Relaxed point defects in MnNiSb (F-43m)

Each is one defect in a periodic cell, named by the atoms that it adds and removes. Nearby atoms may have rearranged, and its site needn't be the most stable one. Unless it was free, the lattice is the bulk crystal's, which may come from another functional.

One Mn vacancy (Mn15Ni16Sb16, net moment 58.6 μB), relaxed in r2SCAN:
47
Lattice="-5.89 5.89 -5.89 5.89 5.89 -5.89 5.89 -5.89 -5.89" pbc="T T T"
Mn 2.936 2.936 -11.776
Sb 5.89 2.945 -11.78
Sb 2.945 5.89 -11.78
Ni 1.505 1.505 -10.275
Ni 7.362 1.468 -10.312
Ni 4.422 4.422 -10.308
Ni 1.468 7.362 -10.312
Sb 0 0 -8.884
Mn 2.936 0.004 -8.844
Sb 5.89 0 -8.835
Mn 8.844 -0.004 -8.844
Mn 0.004 2.936 -8.844
Sb 2.958 2.958 -8.822
Mn 5.894 2.954 -8.826
Sb 0 5.89 -8.835
Mn 2.954 5.894 -8.826
Mn -0.004 8.844 -8.844
Ni 1.468 -1.468 -7.362
Ni 7.358 -1.472 -7.358
Ni -1.468 1.468 -7.362
Ni 4.422 1.472 -7.358
Ni 1.472 4.422 -7.358
Ni -1.472 7.358 -7.358
Mn 2.954 -2.954 -5.894
Sb 5.89 -2.994 -5.89
Mn 0 0 -5.89
Sb 2.945 0 -5.89
Mn 5.89 0 -5.89
Sb 0 2.945 -5.89
Mn -2.954 2.954 -5.894
Mn 2.954 2.954 -5.886
Sb 5.89 2.994 -5.89
Sb -2.994 5.89 -5.89
Mn 0 5.89 -5.89
Sb 2.994 5.89 -5.89
Ni 4.422 -1.472 -4.422
Ni 1.468 1.468 -4.418
Ni -1.472 4.422 -4.422
Ni 4.385 4.385 -4.385
Sb 2.958 -2.958 -2.958
Sb -2.958 2.958 -2.958
Sb 0 0 -2.896
Mn 2.936 -0.004 -2.936
Mn -0.004 2.936 -2.936
Sb 2.932 2.932 -2.932
Ni 1.505 -1.505 -1.505
Ni -1.505 1.505 -1.505

One Ni vacancy (Mn16Ni15Sb16, net moment 65.1 μB), relaxed in r2SCAN:
47
Lattice="-5.89 5.89 -5.89 5.89 5.89 -5.89 5.89 -5.89 -5.89" pbc="T T T"
Sb 2.947 2.947 -14.722
Mn 5.885 2.944 -14.72
Mn 2.944 5.885 -14.72
Ni 4.411 1.479 -13.246
Ni 1.479 4.411 -13.246
Sb 2.939 0.006 -11.774
Sb 0.006 2.939 -11.774
Sb 5.887 2.947 -11.782
Sb 2.947 5.887 -11.782
Mn 5.885 5.885 -11.779
Mn 0.059 0.059 -11.721
Mn 2.886 2.886 -11.721
Ni 4.411 -1.466 -10.301
Ni 7.362 1.472 -10.307
Ni -1.466 4.411 -10.301
Ni 4.411 4.411 -10.314
Ni 1.472 7.362 -10.307
Mn 2.886 0.059 -8.894
Mn 0.059 2.886 -8.894
Sb 2.947 -2.942 -8.833
Mn 5.885 -2.94 -8.836
Sb 0.006 0.006 -8.841
Sb 5.887 -0.002 -8.833
Sb -2.942 2.947 -8.833
Sb 2.939 2.939 -8.841
Mn 5.891 2.95 -8.83
Mn -2.94 5.885 -8.836
Sb -0.002 5.887 -8.833
Mn 2.95 5.891 -8.83
Sb 5.888 5.888 -8.832
Ni 1.479 -1.466 -7.369
Ni -1.466 1.479 -7.369
Ni 4.411 1.466 -7.369
Ni 1.466 4.411 -7.369
Mn 2.944 -2.94 -5.895
Sb 2.947 -0.002 -5.893
Mn 5.885 0.001 -5.895
Mn -2.94 2.944 -5.895
Sb -0.002 2.947 -5.893
Mn 2.95 2.95 -5.889
Sb 5.888 2.948 -5.892
Mn 0.001 5.885 -5.895
Sb 2.948 5.888 -5.892
Ni 1.472 1.472 -4.417
Ni 4.424 4.424 -4.424
Ni 1.466 -1.466 -1.466
Ni -1.466 1.466 -1.466

One Sb vacancy (Mn16Ni16Sb15, net moment 65.8 μB), relaxed in r2SCAN:
47
Lattice="-5.89 5.89 -5.89 5.89 5.89 -5.89 5.89 -5.89 -5.89" pbc="T T T"
Mn 5.895 2.955 -14.716
Ni 4.416 1.474 -13.251
Ni 1.471 4.418 -13.245
Mn 0.018 0.024 -11.763
Sb 2.945 0.008 -11.759
Sb 5.882 2.945 -11.759
Mn 8.825 2.935 -11.776
Sb 2.936 5.889 -11.78
Mn 5.866 5.872 -11.763
Sb 0.009 8.846 -11.772
Mn 2.94 2.95 -11.727
Ni 4.415 -1.454 -10.302
Ni 1.519 1.527 -10.261
Ni 7.344 1.475 -10.302
Ni -1.465 4.418 -10.309
Ni 4.363 4.37 -10.261
Ni 1.471 7.355 -10.309
Ni 2.864 3.026 -8.916
Sb 2.945 -2.922 -8.835
Sb 0.022 0.008 -8.835
Sb 5.899 -0.009 -8.847
Mn 8.844 -0.005 -8.846
Mn 0.054 2.95 -8.84
Sb 8.811 2.945 -8.835
Mn 2.94 5.836 -8.84
Sb 0.001 5.889 -8.844
Sb 5.882 5.868 -8.835
Mn 3.07 0.361 -8.711
Mn 5.529 2.82 -8.711
Ni 1.478 -1.454 -7.365
Ni -1.471 1.474 -7.364
Ni 1.519 4.37 -7.417
Ni 7.344 4.411 -7.365
Ni 4.416 7.361 -7.364
Mn 3.07 2.82 -6.251
Mn 5.83 0.06 -5.95
Sb 5.891 -2.936 -5.89
Sb 2.933 -0.009 -5.882
Sb 0.022 2.945 -5.898
Mn -2.936 2.955 -5.886
Mn 0.018 5.872 -5.914
Sb 2.945 5.868 -5.898
Ni 1.478 1.475 -4.436
Ni 4.415 4.411 -4.436
Mn 0.005 2.935 -2.956
Sb 2.945 2.945 -2.969
Mn 2.935 -0.005 -2.936
